Relaxed surfaces of Cu6Sn5 (C2/c)

Miller indices refer to the conventional cell with roughly a = 11.0 Å, b = 7.3 Å, c = 9.8 Å, beta = 98.8°. A slab's termination, or an adsorbate's site, needn't be the most stable one. Unless it was free, the lattice is the bulk crystal's, which may come from another functional.

A (112) slab (36 Cu and 30 Sn atoms), relaxed in r2SCAN+rVV10:
66
Lattice="6.5559 0 0 0.2213 16.1077 0 0 0 24.3366" pbc="T T F"
Sn 3.1 13.689 7.294
Sn 4.477 7.234 7.37
Sn 0.429 10.613 7.41
Sn 1.743 4.07 7.533
Cu 2.45 8.925 7.51
Sn 5.557 0.749 7.59
Cu 2.181 6.582 8.515
Cu 0.211 8.18 8.46
Cu 4.669 9.674 8.451
Cu 1.314 1.605 8.565
Cu 6.008 3.226 8.643
Cu 4.042 4.912 8.627
Cu 2.734 11.295 8.649
Cu 0.867 12.916 8.693
Cu 5.343 14.439 8.727
Cu 3.472 16.013 8.724
Sn 3.626 2.397 9.43
Sn 6.431 5.752 9.437
Sn 5.153 11.967 9.618
Sn 1.053 15.368 9.632
Cu 3.119 13.681 9.928
Sn 2.418 8.941 10.016
Sn 5.632 8.782 10.756
Sn 2.949 5.812 10.939
Sn 0.55 2.378 10.973
Cu 5.022 4.089 10.967
Sn 1.654 11.925 11.146
Sn 4.564 15.448 11.192
Cu 2.819 3.327 11.974
Cu 0.692 4.866 12.011
Cu 5.9 11.139 12.15
Cu 0.091 0.051 12.185
Cu 4.774 1.771 12.187
Cu 5.337 6.455 12.168
Cu 4.028 12.859 12.152
Cu 2.17 14.509 12.168
Cu 3.427 8.043 12.326
Cu 1.3 9.583 12.363
Sn 6.332 13.57 13.145
Sn 2.465 0.985 13.191
Sn 1.17 7.097 13.397
Cu 5.653 8.82 13.37
Sn 3.569 10.531 13.363
Sn 5.043 4.128 13.58
Sn 1.701 3.969 14.321
Cu 1.222 15.336 14.409
Sn 5.522 0.943 14.719
Sn 3.288 13.649 14.704
Sn 4.244 7.158 14.9
Sn 0.493 10.513 14.907
Cu 0.869 13.005 15.613
Cu 5.554 14.578 15.61
Cu 3.473 16.101 15.643
Cu 1.385 1.615 15.688
Cu 6.633 7.998 15.71
Cu 4.667 9.684 15.694
Cu 1.939 6.327 15.822
Cu 2.805 11.305 15.772
Cu 6.006 3.235 15.886
Cu 3.909 4.73 15.876
Sn 5.118 12.16 16.746
Cu 1.669 3.984 16.827
Sn 2.376 8.839 16.803
Sn 3.69 2.296 16.927
Sn 6.198 5.676 16.967
Sn 1.241 15.329 17.043

A (132) slab (60 Cu and 50 Sn atoms), relaxed in r2SCAN+rVV10:
110
Lattice="12.4367 0 0 -4.357 14.7207 0 0 0 23.0545" pbc="T T F"
Sn 5.653 2.882 7.077
Sn 2.426 3.034 7.177
Sn -1.67 9.222 7.237
Sn 10.082 5.556 7.293
Sn 6.244 6.065 7.275
Cu 8.491 7.618 7.363
Sn 1.443 8.424 7.353
Cu 3.606 10.014 7.438
Cu 8.222 10.11 7.444
Sn 5.891 11.431 7.442
Cu -2.233 11.827 7.366
Sn 2.145 12.174 7.412
Cu -0.216 13.36 7.385
Sn -2.615 14.545 7.413
Cu 6.175 0.122 7.543
Sn 10.674 0.351 7.487
Cu 10.356 2.956 7.499
Cu 6.07 8.763 7.504
Cu 8.214 1.599 7.557
Cu 0.011 4.338 7.642
Cu 3.941 7.477 7.576
Cu 1.997 5.835 7.673
Sn -0.454 11.548 9.211
Cu 8.135 5.989 9.278
Cu 10.191 7.518 9.302
Sn 8.5 11.955 9.263
Sn 3.741 14.336 9.307
Sn 4.271 0.256 9.397
Cu 6.469 1.814 9.418
Cu 4.062 2.972 9.425
Sn 8.664 3.424 9.384
Cu 6.148 4.357 9.391
Cu 4.014 11.716 9.426
Cu 1.995 1.536 9.516
Sn -0.475 2.51 9.508
Sn 3.877 5.694 9.499
Sn 0.095 6.29 9.475
Cu -0.148 8.908 9.522
Cu 1.951 10.267 9.464
Cu 6.085 13.184 9.477
Cu -4.317 14.637 9.532
Cu 1.699 4.113 9.554
Sn 7.711 8.664 9.64
Sn 4.413 9.041 9.702
Cu 6.194 0.048 11.293
Sn 9.874 5.774 11.264
Cu 8.188 1.585 11.356
Sn 6.57 6.026 11.376
Cu -0.174 13.168 11.436
Sn 10.572 0.39 11.53
Cu 10.275 3.041 11.537
Cu -0.071 4.423 11.527
Cu 2.019 5.806 11.518
Sn 1.723 8.456 11.525
Sn -2.02 9.039 11.5
Cu 0.168 10.578 11.534
Cu -2.25 11.784 11.527
Sn 2.347 12.131 11.47
Cu 7.77 12.989 11.52
Cu 8.111 10.399 11.618
Sn 5.59 11.437 11.585
Sn -2.479 14.529 11.554
Sn 5.724 2.821 11.678
Cu 4.106 7.262 11.699
Sn 2.421 3.073 11.791
Cu 6.101 8.799 11.761
Sn 4.584 0.182 13.414
Sn 3.524 14.527 13.352
Cu 10.595 4.733 13.501
Sn 0.333 6.336 13.546
Cu -2.137 7.31 13.538
Cu -0.183 8.93 13.523
Cu 8.086 14.659 13.533
Sn -0.237 2.557 13.579
Sn 8.417 3.152 13.556
Cu 8.233 5.874 13.629
Cu 5.826 7.032 13.636
Cu 1.852 10.383 13.578
Cu 3.924 11.851 13.629
Cu 5.986 13.301 13.591
Cu 6.146 4.489 13.663
Sn 3.631 5.422 13.671
Sn 8.024 8.591 13.657
Sn 4.196 9.232 13.748
Cu 2.103 1.329 13.753
Cu 4.16 2.858 13.777
Sn -0.563 11.613 13.791
Sn 8.392 12.02 13.843
Cu 10.298 3.011 15.381
Cu -0.153 4.508 15.412
Cu 8.354 1.37 15.478
Cu 4.08 7.247 15.497
Cu 6.12 8.724 15.512
Cu 6.224 0.084 15.55
Cu 1.939 5.89 15.556
Sn 1.62 8.496 15.568
Sn -1.884 9.022 15.641
Sn 5.793 11.393 15.642
Sn 2.046 12.136 15.613
Cu -0.285 13.457 15.611
Cu 4.331 13.554 15.616
Sn 10.851 0.423 15.701
Cu 3.804 1.228 15.692
Cu 8.154 10.208 15.67
Cu -2.267 11.74 15.689
Sn 6.051 2.782 15.78
Sn 2.212 3.291 15.761
Sn -2.829 14.346 15.817
Sn 9.869 5.812 15.878
Sn 6.641 5.965 15.977

A (11-1) slab (48 Cu and 40 Sn atoms), relaxed in r2SCAN+rVV10:
88
Lattice="6.5559 0 0 2.6794 21.9932 0 0 0 24.9" pbc="T T F"
Cu 8.996 21.497 7.35
Sn 3.666 19.132 7.361
Sn 2.33 8.125 7.457
Sn 6.642 20.447 7.623
Sn 5.259 9.362 7.691
Cu 4.455 14.818 8.002
Cu 3.126 3.8 8.051
Cu 6.583 7.214 8.433
Sn 2.059 15.679 8.441
Cu 7.889 18.231 8.436
Sn 0.737 4.668 8.466
Sn 5.599 17.079 8.644
Sn 4.271 6.071 8.673
Cu 4.509 21.531 8.738
Cu 3.14 10.534 8.762
Cu 7.486 9.435 9.293
Cu 6.441 14.422 9.395
Sn 6.171 1.061 9.458
Cu 5.105 3.475 9.46
Sn 7.538 12.035 9.453
Cu 8.893 20.307 9.461
Sn 2.83 1.803 9.712
Sn 4.175 12.806 9.651
Cu 3.273 17.829 9.901
Cu 1.922 6.78 9.957
Cu 5.293 10.408 10.171
Cu 6.65 21.384 10.176
Cu 2.914 4.405 10.45
Cu 4.215 15.411 10.385
Cu 0.65 3.222 10.837
Cu 1.983 14.208 10.798
Sn 6.131 7.849 10.948
Sn 3.058 9.068 10.937
Sn 7.45 18.798 10.983
Sn 4.447 20.097 10.997
Cu 5.185 17.559 11.431
Cu 3.873 6.584 11.457
Cu 7.306 10.288 11.697
Cu 8.668 21.358 11.702
Sn 6.312 15.146 12.004
Sn 4.991 4.179 12.091
Sn 1.449 5.406 12.308
Sn 2.782 16.39 12.286
Cu 3.896 13.871 12.43
Cu 2.56 2.866 12.47
Sn 3.674 0.347 12.614
Sn 5.007 11.331 12.592
Sn 8.02 12.558 12.809
Sn 6.7 1.592 12.896
Cu 5.706 6.449 13.203
Cu 7.023 17.373 13.198
Cu 2.583 10.153 13.443
Cu 3.95 21.171 13.469
Sn 4.688 18.633 13.903
Sn 8.241 19.932 13.918
Sn 3.398 7.67 13.963
Sn 6.881 8.888 13.952
Cu 4.473 2.529 14.102
Cu 5.806 13.515 14.063
Cu 2.241 1.327 14.515
Cu 3.542 12.333 14.45
Cu 1.163 6.329 14.729
Cu 2.486 17.346 14.724
Cu 4.534 9.957 14.943
Cu 5.862 20.902 14.999
Sn 2.281 3.932 15.249
Sn 3.626 14.935 15.188
Sn 5.474 4.702 15.447
Cu 7.907 13.263 15.44
Sn 6.84 15.677 15.442
Cu 6.799 18.423 15.439
Cu 6.571 2.315 15.505
Cu 5.526 7.302 15.607
Cu 3.316 6.204 16.138
Sn 2.185 10.666 16.227
Cu 4.627 17.199 16.162
Sn 3.537 21.651 16.256
Sn 5.719 12.069 16.434
Sn 4.397 1.058 16.459
Cu 6.429 9.524 16.467
Cu 7.802 20.5 16.464
Cu 3.33 12.938 16.849
Cu 2.001 1.92 16.898
Sn 1.197 7.376 17.209
Sn 2.494 18.283 17.277
Sn 4.126 8.613 17.443
Sn 5.469 19.599 17.539
Cu 6.695 17.234 17.55

A (20-1) slab (36 Cu and 30 Sn atoms), relaxed in r2SCAN+rVV10 with the first 22 atoms held:
66
Lattice="7.24 0 0 -3.62 10.4697 0 0 0 28.3632" pbc="T T F"
Sn 6.115 2.091 12.19
Sn 2.443 8.578 12.343
Sn 2.443 3.974 12.39
Sn -1.444 6.276 12.366
Cu 1.167 6.276 12.366
Sn -1.125 10.461 12.543
Cu 0.032 0.093 13.648
Cu 3.805 2.053 13.632
Cu 0 4.181 13.629
Cu 3.435 6.31 13.626
Cu -0.032 8.269 13.61
Sn -2.495 8.371 14.715
Sn 1.444 2.086 14.892
Cu 6.073 2.086 14.892
Sn 4.797 4.388 14.868
Sn 1.177 10.254 14.915
Sn 1.125 6.271 15.068
Cu 0.032 4.079 16.135
Cu 3.805 2.12 16.151
Cu 3.588 6.373 16.173
Cu -0.185 8.333 16.157
Cu 3.62 10.461 16.154
Sn 2.591 0.07 7.176
Sn 6.142 1.91 7.291
Sn 2.214 4.131 7.276
Sn -1.205 6.475 7.306
Sn 2.453 8.374 7.391
Cu 4.807 4.16 7.522
Cu -0.148 4.223 8.535
Cu 3.585 6.132 8.549
Cu 3.702 2.118 8.589
Cu 0.003 8.454 8.604
Cu -3.405 10.456 8.568
Sn 1.155 6.281 9.552
Sn 1.438 10.459 9.648
Sn 1.216 2.282 9.659
Sn -2.485 8.177 9.691
Cu -1.169 10.44 9.9
Sn 4.785 4.186 10.074
Cu 0.159 0.039 11.114
Cu 3.656 1.962 11.114
Cu 0.035 4.267 11.132
Cu 3.437 6.285 11.133
Cu -0.023 8.351 11.119
Sn 2.494 4.201 17.358
Sn -1.218 6.079 17.362
Sn 6.122 2.087 17.526
Cu -2.477 8.416 17.451
Sn 2.483 0.2 17.593
Sn 2.151 8.394 17.58
Cu 3.741 2.264 18.642
Cu 0.151 4.182 18.596
Cu 3.61 6.309 18.602
Cu 3.546 10.453 18.735
Cu -0.249 8.281 18.776
Cu 2.517 4.134 20.014
Cu -1.299 6.196 19.99
Sn 1.062 10.23 20.028
Cu 6.002 2.101 20.087
Sn 1.245 6.509 20.175
Sn -2.571 8.59 20.245
Sn 1.305 1.704 20.279
Cu 0.165 4.112 20.918
Cu 3.692 1.953 21.017
Cu 3.634 6.325 20.985
Sn 4.888 4.163 21.236

A (110) slab (24 Cu and 20 Sn atoms), relaxed in r2SCAN+rVV10 with the first 16 atoms held:
44
Lattice="6.5559 0 0 -1.2184 9.7073 0 0 0 26.1823" pbc="T T F"
Cu 4.998 7.2 11.445
Cu 0.697 8.556 11.614
Sn 5.454 2.327 11.675
Cu 1.271 3.698 11.668
Sn 3.577 5.022 11.855
Sn 0.544 6.054 12.697
Cu 2.764 7.546 12.72
Cu 3.169 2.666 13.027
Sn 5.009 9.2 13.155
Sn 2.886 0.005 13.812
Cu 4.727 6.539 13.94
Cu 5.131 1.66 14.247
Sn 0.796 3.151 14.27
Sn 4.318 4.184 15.112
Cu 0.069 5.508 15.299
Sn 2.441 6.879 15.292
Sn 2.482 9.466 7.302
Sn 0.254 0.501 7.751
Cu 2.495 2.002 8.274
Sn 4.694 3.644 8.251
Cu 2.052 7.029 8.258
Sn 1.811 4.582 9.035
Sn -0.329 7.526 9.078
Cu 4.635 1.212 9.374
Cu 4.044 6.005 9.378
Cu 0.295 2.54 9.474
Sn 2.96 8.427 10.176
Cu 0.009 0.042 10.496
Cu -0.593 4.85 10.453
Sn 2.363 1.373 10.836
Cu 0.648 0.705 15.392
Cu 2.861 2.021 15.501
Sn 5.541 7.908 16.139
Cu 1.959 4.307 16.449
Cu 1.339 9.153 16.466
Sn 4.856 0.736 16.866
Cu 1.011 6.798 17.482
Cu 3.923 3.261 17.616
Cu 3.228 7.968 17.566
Sn 1.857 1.631 17.933
Sn -0.317 4.624 17.88
Cu 6.02 2.224 18.472
Cu 5.255 6.902 18.466
Sn 3.051 5.55 18.645

A (100) slab (24 Cu and 20 Sn atoms), relaxed in r2SCAN+rVV10:
44
Lattice="7.24 0 0 0 9.7834 0 0 0 24.3069" pbc="T T F"
Sn 0.962 2.346 7.203
Sn 6.278 7.238 7.203
Cu 7.048 4.665 7.488
Cu 0.192 9.557 7.488
Sn 4.595 3.838 8.081
Sn 2.645 8.729 8.081
Cu 3.317 1.573 8.419
Cu 3.923 6.465 8.419
Sn 5.771 0.917 9.171
Sn 1.469 5.809 9.171
Cu 1.171 0.826 9.538
Cu 6.069 5.718 9.538
Cu 7.14 3.321 9.553
Cu 0.1 8.213 9.553
Cu 3.446 0.202 10.532
Cu 3.794 5.093 10.532
Sn 2.396 2.876 10.576
Sn 4.844 7.768 10.576
Cu 7.189 1.855 11.546
Cu 0.051 6.747 11.546
Sn 6.101 4.306 11.804
Sn 1.139 9.198 11.804
Sn 4.759 1.395 12.503
Sn 2.481 6.287 12.503
Cu 3.671 3.846 12.761
Cu 3.569 8.738 12.761
Sn 1.224 2.825 13.731
Sn 6.016 7.717 13.731
Cu 7.066 0.608 13.775
Cu 0.174 5.5 13.775
Cu 3.72 2.38 14.754
Cu 2.449 4.875 14.769
Cu 3.52 7.272 14.754
Cu 4.791 9.766 14.769
Sn 5.089 4.784 15.136
Sn 2.151 9.676 15.136
Cu 0.303 4.128 15.888
Cu 6.937 9.02 15.888
Sn 6.265 1.864 16.226
Sn 0.975 6.755 16.226
Cu 3.812 1.036 16.819
Cu 3.428 5.928 16.819
Sn 2.658 3.355 17.104
Sn 4.582 8.247 17.104

A (510) slab (60 Cu and 50 Sn atoms), relaxed in r2SCAN+rVV10:
110
Lattice="9.7834 0 0 0.8164 18.8896 0 0 0 23.496" pbc="T T F"
Sn 6.66 7.505 7.133
Sn 3.068 15.554 7.15
Sn 4.672 11.709 7.171
Sn 0.421 0.191 7.307
Sn 8.496 3.904 7.38
Cu 1.596 7.782 7.476
Cu 7.758 1.274 7.599
Sn 9.522 13.791 7.597
Sn 7.939 17.53 7.583
Cu 2.799 1.411 7.743
Cu 5.998 5.003 7.66
Cu 4.126 8.975 7.718
Cu 7.247 12.419 7.703
Cu 2.384 12.88 7.722
Cu 10.39 16.455 7.716
Sn 5.291 2.396 7.821
Cu 1.015 5.354 7.829
Cu 9.064 8.834 7.757
Sn 1.69 10.306 7.804
Cu 5.497 16.445 7.77
Sn 3.636 6.256 7.854
Cu 6.471 9.969 7.969
Sn 6.575 14.444 9.137
Sn 2.19 3.458 9.162
Sn 4.63 18.476 9.196
Cu 1.599 14.655 9.325
Sn 8.539 10.879 9.375
Cu 6.406 0.487 9.564
Sn 9.987 7.134 9.576
Cu 8.973 15.753 9.624
Cu 4.605 4.458 9.671
Cu 2.688 8.34 9.686
Cu 7.552 8.278 9.661
Cu 5.922 11.859 9.73
Cu 1.025 12.168 9.71
Cu 4.104 15.802 9.703
Cu 1.504 0.87 9.802
Sn 8.746 1.845 9.889
Cu 9.576 4.479 9.858
Sn 7.174 5.634 9.859
Cu 6.612 16.914 10.033
Sn 1.716 17.192 9.995
Sn 3.661 13.15 10.061
Sn 5.122 9.334 10.17
Sn 5.682 2.471 11.128
Sn 3.694 6.503 11.232
Sn 2.183 10.377 11.267
Sn 8.572 17.792 11.425
Cu 0.85 2.751 11.487
Sn 10.002 14.036 11.518
Cu 5.902 18.785 11.648
Cu 3.259 3.845 11.748
Cu 8.151 3.845 11.748
Cu 6.28 7.463 11.684
Cu 2.71 15.197 11.651
Cu 7.593 15.164 11.663
Cu 0.238 0.226 11.812
Cu 1.432 7.795 11.848
Cu 4.624 11.382 11.845
Cu 9.525 11.415 11.833
Cu 5.668 4.939 12.009
Sn 7.116 12.544 11.978
Sn 8.546 8.787 12.071
Sn 5.151 16.203 12.229
Sn 2.824 1.187 12.264
Sn 0.836 5.219 12.368
Sn 2.212 17.246 13.327
Sn 3.673 13.429 13.435
Sn 5.618 9.387 13.501
Cu 0.722 9.665 13.463
Sn 9.127 2.055 13.637
Cu 6.726 3.21 13.638
Sn 7.556 5.844 13.607
Cu 5.014 6.82 13.694
Cu 1.913 3.232 13.825
Cu 3.23 10.777 13.793
Cu 6.309 14.412 13.786
Cu 1.412 14.721 13.766
Cu 4.646 18.239 13.81
Cu 9.565 18.301 13.835
Sn 6.314 0.556 13.92
Cu 9.895 7.203 13.932
Cu 8.145 10.826 13.872
Sn 8.579 15.701 14.121
Cu 5.735 11.924 14.171
Sn 4.327 4.232 14.334
Sn 2.704 8.104 14.3
Sn 0.759 12.136 14.359
Cu 0.863 16.611 15.527
Sn 2.882 1.434 15.642
Cu 5.502 2.335 15.667
Sn 1.226 5.293 15.675
Cu 1.837 10.135 15.726
Sn 5.644 16.273 15.692
Cu 8.053 17.745 15.739
Cu 0.52 2.687 15.836
Cu 3.719 6.279 15.753
Cu 6.727 10.124 15.78
Cu 4.95 13.7 15.774
Cu 9.871 14.161 15.794
Cu 3.208 17.604 15.778
Cu 8.543 6.416 15.897
Sn 9.179 9.049 15.913
Sn 7.596 12.788 15.899
Cu 5.738 18.798 16.02
Sn 7.805 3.786 16.116
Sn 6.097 7.499 16.189
Sn 4.266 11.025 16.346
Sn 2.662 14.87 16.325
Sn 9.641 0.185 16.363

A (310) slab (48 Cu and 40 Sn atoms), relaxed in r2SCAN+rVV10 with the first 31 atoms held:
88
Lattice="9.7834 0 0 0.8164 12.1305 0 0 0 27.1539" pbc="T T F"
Cu 5.9 3.42 11.512
Sn 5.123 0.811 11.571
Sn 6.521 6.022 11.583
Cu 1.008 3.751 11.677
Cu 1.629 6.27 11.706
Sn 3.613 4.607 12.183
Cu 4.075 7.315 12.226
Cu 8.967 7.315 12.226
Sn 4.537 10.022 12.268
Cu 6.521 8.359 12.746
Cu 7.143 10.878 12.775
Sn 2.211 1.688 12.881
Sn 1.629 8.607 12.869
Cu 2.251 11.21 12.94
Sn 8.613 0 13.317
Cu 4.64 2.57 13.563
Cu 9.531 2.628 13.591
Sn 10.014 5.277 13.794
Sn 7.103 3.703 13.884
Cu 2.694 6.411 14.115
Cu 7.586 6.353 14.086
Sn 8.505 8.981 14.36
Cu 5.9 9.902 14.738
Sn 5.705 0.374 14.808
Sn 5.123 7.293 14.796
Cu 0.813 0.621 14.932
Cu 1.008 10.233 14.903
Sn 3.613 11.089 15.409
Cu 3.259 1.666 15.452
Cu 8.151 1.666 15.452
Sn 3.721 4.373 15.494
Sn 1.167 4.666 7.295
Cu 0.624 1.999 7.443
Sn 8.047 3.015 7.436
Cu 8.48 5.617 7.725
Sn 9.314 8.153 7.85
Cu 3.594 5.558 7.881
Sn 6.01 6.546 8.183
Sn 7.395 11.606 8.263
Cu 6.763 9.071 8.399
Cu 2.349 11.964 8.545
Cu 1.808 9.46 8.55
Sn 4.376 10.295 8.801
Cu 8.917 0.775 8.935
Sn 4.622 3.47 8.934
Cu 4.172 0.786 9.068
Cu 6.541 1.825 9.457
Sn 1.844 2.148 9.649
Cu 7.14 4.422 9.56
Sn 3.021 7.382 9.589
Cu 2.298 4.723 9.815
Sn 9.503 5.657 10.048
Cu 0.566 8.261 10.393
Cu 5.43 8.257 10.357
Sn 1.007 10.954 10.543
Sn 7.957 9.38 10.656
Cu 3.517 12.033 10.925
Cu 8.381 12.03 10.876
Sn 8.519 2.521 11.048
Cu 5.768 2.721 15.989
Cu 6.296 5.242 16.008
Sn 0.565 2.93 16.121
Sn 2.171 8.129 16.103
Cu 1.451 5.515 16.196
Sn 8.577 6.391 16.661
Cu 4.602 9.037 16.718
Cu 9.517 9.071 16.765
Sn 9.96 11.718 16.976
Sn 7.116 10.195 17.093
Cu 6.748 0.72 17.248
Cu 1.896 0.801 17.375
Cu 2.558 3.37 17.711
Cu 4.94 4.298 17.907
Sn 7.57 3.295 17.965
Cu 0.793 7.157 18.136
Sn 4.383 1.647 18.196
Cu 9.995 4.597 18.156
Sn 5.65 6.81 18.19
Cu 3.153 8.211 18.581
Cu 8.019 8.183 18.568
Sn 3.684 10.84 18.853
Sn 2.727 5.618 19.014
Cu 5.67 9.204 19.008
Cu 6.236 11.622 19.089
Cu 1.336 11.881 19.246
Sn 10.328 9.408 19.423
Sn 0.732 2.331 19.463
Sn 7.783 0.519 19.74

A (11-1) slab (24 Cu and 20 Sn atoms), relaxed in r2SCAN+rVV10 with the first 15 atoms held:
44
Lattice="6.5559 0 0 1.3397 10.9966 0 0 0 24.6313" pbc="T T F"
Cu 0.642 3.211 10.867
Sn 6.135 7.829 10.858
Sn 3.102 9.154 10.998
Cu 3.829 6.618 11.425
Cu 7.285 10.239 11.773
Sn 4.954 4.198 12.002
Sn 1.456 5.474 12.181
Cu 2.558 2.87 12.45
Sn 3.66 0.267 12.719
Sn 6.718 1.543 12.898
Cu 5.727 6.498 13.127
Cu 2.627 10.119 13.475
Sn 3.354 7.584 13.902
Cu 4.474 2.529 14.033
Sn 6.876 8.909 14.042
Sn 2.368 8.215 7.343
Cu 7.698 10.587 7.333
Sn 5.349 9.541 7.622
Cu 3.136 3.811 8.006
Cu 6.584 7.268 8.345
Sn 0.741 4.693 8.447
Sn 4.288 6.103 8.593
Cu 3.195 10.574 8.74
Cu 5.122 3.487 9.409
Cu 7.577 9.376 9.437
Sn 6.172 1.081 9.486
Sn 2.844 1.827 9.701
Cu 1.974 6.878 9.821
Cu 5.321 10.44 10.21
Cu 2.896 4.429 10.368
Cu 2.218 1.331 14.526
Cu 1.141 6.294 14.68
Cu 4.497 9.884 15.036
Sn 2.261 3.916 15.211
Sn 5.474 4.694 15.342
Cu 6.545 2.287 15.49
Cu 5.489 7.276 15.578
Cu 3.3 6.167 16.115
Sn 2.169 10.635 16.273
Sn 4.38 1.062 16.452
Cu 6.401 9.494 16.549
Cu 1.973 1.925 16.893
Sn 1.171 7.317 17.185
Sn 4.105 8.518 17.478

A (311) slab (48 Cu and 40 Sn atoms), relaxed in r2SCAN+rVV10 with the first 37 atoms held:
88
Lattice="12.1579 0 0 5.8101 10.6947 0 0 0 25.9882" pbc="T T F"
Sn 11.303 1.586 11.166
Sn 2.739 3.43 11.177
Sn 6.187 5.819 11.379
Sn 9.874 7.683 11.432
Sn 13.731 10.033 11.407
Cu 5.415 3.201 11.462
Cu 8.842 5.229 11.504
Cu 12.606 7.429 11.556
Cu 16.369 9.629 11.609
Cu 1.829 0.963 11.651
Sn 11.48 4.826 11.705
Sn 15.338 7.176 11.681
Sn 6.867 9.04 11.734
Sn 4.505 0.734 11.935
Sn 8.099 2.578 11.946
Cu 13.812 5.326 12.767
Cu 4.209 4.905 12.93
Cu 12.934 2.776 13.028
Cu 11.611 9.255 12.96
Cu 9.501 0.647 13.126
Cu 7.91 6.992 13.097
Cu 12.056 0.225 13.29
Sn 5.612 2.974 14.111
Sn 9.206 4.818 14.121
Sn 12.654 7.207 14.323
Sn 2.23 0.726 14.351
Cu 11.882 4.589 14.406
Cu 15.309 6.617 14.448
Sn 16.341 9.07 14.376
Cu 6.915 8.817 14.5
Cu 4.868 0.323 14.553
Cu 8.296 2.351 14.595
Sn 5.79 6.214 14.649
Sn 9.647 8.564 14.625
Sn 13.334 10.428 14.678
Sn 10.972 2.122 14.879
Sn 2.408 3.966 14.89
Cu 7.259 4.155 7.492
Cu 5.882 10.426 7.65
Cu 4.925 8.112 7.663
Cu 14.577 8.322 7.679
Sn 4.842 0.074 8.092
Sn 8.441 1.929 8.107
Sn 7.374 8.454 8.34
Sn 3.52 6.102 8.37
Sn 12.008 4.272 8.45
Cu 11.116 1.756 8.593
Sn 5.042 3.227 8.561
Sn 9.049 5.728 8.578
Cu 2.458 3.8 8.674
Cu 6.211 6.014 8.697
Sn 12.373 7.576 8.701
Cu 9.872 8.204 8.841
Cu 13.26 10.2 8.751
Sn 1.681 1.324 8.867
Sn 15.892 10.068 8.978
Cu 7.322 3.938 9.913
Cu 9.879 3.5 9.974
Cu 6.456 1.374 10.07
Cu 13.623 5.657 10.147
Cu 5.168 7.855 10.106
Cu 8.782 10.027 10.137
Cu 11.38 9.55 10.387
Cu 8.147 6.694 15.665
Cu 10.742 6.203 15.937
Cu 14.347 8.383 15.939
Cu 5.899 10.6 15.903
Cu 7.233 4.191 15.975
Cu 6.402 1.626 16.142
Cu 3.849 2.022 16.084
Sn 12.17 4.298 17.147
Sn 3.395 6.147 17.185
Cu 9.665 8.035 17.221
Cu 6.172 6.044 17.27
Sn 7.133 8.642 17.348
Cu 13.336 10.264 17.35
Cu 11.316 1.818 17.382
Cu 2.602 3.724 17.441
Sn 10.542 10.484 17.44
Sn 8.705 2.369 17.472
Sn 1.753 1.199 17.615
Sn 12.208 7.683 17.672
Sn 16.034 10.219 17.7
Sn 5.254 3.638 17.944
Sn 8.797 5.498 17.971
Cu 4.879 7.914 18.278
Cu 14.578 8.256 18.371
Cu 6.479 1.429 18.553

A (102) slab (60 Cu and 50 Sn atoms), relaxed in r2SCAN+rVV10:
110
Lattice="7.24 0 0 0 25.2511 0 0 0 23.072" pbc="T T F"
Sn 4.745 3.775 7.128
Sn 2.495 16.4 7.128
Sn 2.482 6.147 7.304
Sn 2.488 11.593 7.284
Sn 4.758 18.772 7.304
Sn 4.752 24.219 7.284
Cu 7.199 0.062 7.437
Sn 2.424 1.239 7.405
Cu 2.521 8.876 7.431
Sn 5.121 8.851 7.394
Cu 0.041 12.687 7.437
Sn 4.816 13.864 7.405
Sn 2.119 21.476 7.394
Cu 4.719 21.501 7.431
Cu 0.282 7.604 7.522
Cu 0.287 10.083 7.515
Cu 6.958 20.229 7.522
Cu 6.953 22.708 7.515
Cu 7.239 2.551 7.611
Cu 0.032 5.053 7.606
Cu 0.001 15.177 7.611
Cu 7.208 17.679 7.606
Sn 5.993 11.333 9.198
Sn 1.247 23.958 9.198
Cu 3.737 2.528 9.41
Cu 3.797 5.053 9.401
Sn 6.07 6.522 9.406
Cu 3.663 7.61 9.38
Cu 3.503 15.154 9.41
Cu 3.443 17.678 9.401
Sn 1.17 19.147 9.406
Cu 3.577 20.235 9.38
Sn 5.99 1.11 9.457
Sn 1.448 3.809 9.463
Cu 6.009 3.817 9.513
Cu 3.62 10.127 9.466
Cu 3.635 12.62 9.538
Sn 1.25 13.736 9.457
Cu 1.231 16.443 9.513
Sn 5.792 16.435 9.463
Cu 3.62 22.752 9.466
Cu 3.605 25.245 9.538
Sn 1.257 8.864 9.72
Sn 5.983 21.49 9.72
Sn 2.459 6.283 11.291
Sn 4.781 18.908 11.291
Cu 0.01 2.558 11.437
Cu 7.23 15.184 11.437
Sn 2.458 1.441 11.5
Cu 0 5.056 11.536
Sn 2.205 11.369 11.536
Cu 4.827 11.369 11.536
Cu 7.081 12.619 11.458
Sn 4.782 14.067 11.5
Cu 0 17.681 11.536
Cu 2.413 23.994 11.536
Sn 5.035 23.994 11.536
Cu 0.159 25.244 11.458
Cu 7.23 7.553 11.636
Sn 4.782 8.671 11.572
Cu 7.081 10.118 11.614
Cu 0.01 20.179 11.636
Sn 2.458 21.296 11.572
Cu 0.159 22.744 11.614
Sn 4.781 3.829 11.781
Sn 2.459 16.454 11.781
Sn 5.983 1.247 13.352
Sn 1.257 13.873 13.352
Cu 3.635 10.118 13.534
Cu 3.605 22.743 13.534
Cu 1.231 6.294 13.56
Sn 5.792 6.302 13.609
Sn 1.25 9.002 13.615
Cu 3.62 12.611 13.606
Sn 1.448 18.928 13.609
Cu 6.009 18.92 13.56
Sn 5.99 21.627 13.615
Cu 3.62 25.236 13.606
Cu 3.577 2.502 13.692
Sn 1.17 3.59 13.666
Cu 3.443 5.059 13.671
Cu 3.503 7.584 13.662
Cu 3.663 15.127 13.692
Sn 6.07 16.216 13.666
Cu 3.797 17.684 13.671
Cu 3.737 20.209 13.662
Sn 5.993 11.404 13.874
Sn 1.247 24.03 13.874
Cu 7.208 5.059 15.466
Cu 0.001 7.56 15.461
Cu 0.032 17.684 15.466
Cu 7.239 20.186 15.461
Cu 6.953 0.029 15.557
Cu 4.719 1.236 15.641
Cu 6.958 2.508 15.55
Cu 0.041 10.05 15.635
Cu 0.287 12.655 15.557
Cu 2.521 13.861 15.641
Cu 0.282 15.134 15.55
Cu 7.199 22.676 15.635
Sn 2.119 1.261 15.678
Sn 4.816 8.873 15.667
Sn 5.121 13.886 15.678
Sn 2.424 21.498 15.667
Sn 4.758 3.965 15.769
Sn 2.488 11.144 15.788
Sn 2.482 16.59 15.769
Sn 4.752 23.769 15.788
Sn 2.495 6.337 15.944
Sn 4.745 18.962 15.944
